Relaxed structures: R-3c GaF3(01-12) on P21/c TaON(100)

1 cell of GaF3(01-12) on 1 of TaON(100), with [2-1-10] along [010]; the film is strained by +4.2% and −0.6% in the plane and +0.4% along its normal. The learned potential PET-MAD placed the film on the substrate, for up to three pairs of terminations. DFT then relaxed up to 6 Å on each side of the interface, with the rest of the substrate held and the rest of the film rigid, and the same atoms of each slab alone.

The interface (36 F, 12 Ga, 16 N, 16 O and 16 Ta atoms), relaxed in r2SCAN+rVV10:
96
Lattice="5.0313 0 0 0 5.1739 0 0 0 53.76" pbc="T T F"
O 1.169 0.209 6.56
O 1.349 2.797 6.559
Ta 2.158 1.401 7.701
Ta 0.357 3.987 7.705
N 3.767 0.172 8.292
N 3.779 2.757 8.295
N 1.295 0.059 9.046
N 1.22 2.645 9.047
Ta 4.754 1.399 9.661
Ta 2.793 3.986 9.659
O 3.395 2.288 10.787
O 4.152 4.875 10.786
O 0.858 1.373 11.44
O 1.659 3.96 11.438
Ta 2.291 2.242 12.544
Ta 0.225 4.829 12.544
N 3.742 0.995 13.275
N 3.805 3.582 13.275
N 1.29 0.886 13.834
N 1.226 3.473 13.834
Ta 4.807 2.226 14.565
Ta 2.74 4.813 14.565
O 4.168 0.496 15.69
O 3.379 3.083 15.69
O 0.864 2.208 16.308
O 1.652 4.795 16.308
Ta 0.225 0.478 17.432
Ta 2.291 3.065 17.432
N 3.742 1.818 18.163
N 3.805 4.405 18.163
N 1.29 1.709 18.722
N 1.226 4.296 18.722
Ta 2.74 0.463 19.453
Ta 4.807 3.049 19.453
O 4.165 1.312 20.579
O 3.376 3.917 20.57
O 1.636 0.437 21.207
O 0.866 3.02 21.189
Ta 0.244 1.292 22.335
Ta 2.255 3.899 22.313
N 3.733 2.648 22.952
N 3.788 0.055 23.055
N 1.287 2.552 23.61
N 1.228 5.113 23.679
Ta 2.82 1.349 24.346
Ta 4.725 3.863 24.29
O 4.047 2.357 25.375
O 3.674 4.927 25.603
F 1.618 1.532 25.966
F 0.508 3.741 27.107
Ga 3.907 4.764 27.529
F 4.816 1.209 27.593
Ga 1.392 2.127 27.732
F 2.948 3.163 27.821
F 2.369 0.543 28.132
F 4.482 4.688 29.392
F 0.911 2.36 29.495
F 3.043 1.355 30.786
F 2.45 3.949 30.831
Ga 4.013 4.947 31.203
Ga 1.505 2.373 31.263
F 0.529 0.799 31.668
F 4.976 3.381 31.675
F 2.127 2.538 32.999
F 3.374 5.127 32.996
F 4.983 1.7 34.31
F 0.53 4.279 34.311
Ga 4.013 0.137 34.766
Ga 1.498 2.719 34.771
F 2.46 1.155 35.219
F 3.045 3.746 35.212
F 4.643 0.311 36.543
F 0.859 2.9 36.54
F 3.045 2.052 37.855
F 2.468 4.647 37.855
Ga 4.013 0.493 38.315
Ga 1.498 3.084 38.31
F 0.529 1.52 38.756
F 4.976 4.102 38.763
F 3.374 0.673 40.084
F 2.127 3.258 40.087
F 4.983 2.42 41.398
F 0.53 4.999 41.399
Ga 1.507 3.431 41.818
Ga 4.026 0.852 41.887
F 2.478 1.875 42.3
F 3.031 4.463 42.297
F 0.823 3.572 43.551
F 4.594 0.977 43.703
F 2.56 0.012 45.041
F 3.088 2.711 44.991
Ga 1.53 3.677 45.247
Ga 4.087 1.119 45.576
F 0.661 2.18 45.86
F 0.159 4.727 45.915
F 3.482 1.273 47.203

The strained slab of R-3c GaF3(01-12) alone (36 F and 12 Ga atoms), relaxed in r2SCAN+rVV10:
48
Lattice="5.0313 0 0 0 5.1739 0 0 0 34.56" pbc="T T F"
F 2.024 1.949 6.615
F 0.32 3.667 7.905
F 4.848 1.037 7.96
Ga 1.423 2.1 8.244
Ga 3.98 4.714 8.575
F 2.42 0.506 8.825
F 2.95 3.204 8.778
F 0.92 2.236 10.115
F 4.679 4.821 10.272
F 3.028 1.34 11.526
F 2.473 3.93 11.527
Ga 1.482 2.367 11.933
Ga 4 4.957 12.008
F 0.524 0.8 12.41
F 4.971 3.382 12.417
F 2.122 2.538 13.742
F 3.369 5.127 13.739
F 4.978 1.7 15.053
F 0.524 4.279 15.054
Ga 4.008 0.137 15.509
Ga 1.492 2.72 15.513
F 2.455 1.155 15.961
F 3.039 3.747 15.954
F 4.638 0.312 17.286
F 0.853 2.9 17.283
F 3.04 2.052 18.598
F 2.462 4.647 18.597
Ga 4.008 0.493 19.057
Ga 1.492 3.084 19.053
F 0.524 1.52 19.498
F 4.971 4.102 19.505
F 3.369 0.674 20.827
F 2.122 3.259 20.83
F 4.978 2.421 22.141
F 0.524 4.999 22.142
Ga 4.02 0.853 22.629
Ga 1.501 3.432 22.561
F 2.472 1.876 23.042
F 3.026 4.464 23.04
F 0.818 3.572 24.294
F 4.589 0.978 24.446
F 3.083 2.712 25.734
F 2.555 0.012 25.784
Ga 1.525 3.678 25.989
Ga 4.082 1.119 26.318
F 0.655 2.18 26.603
F 0.153 4.728 26.658
F 3.477 1.274 27.945
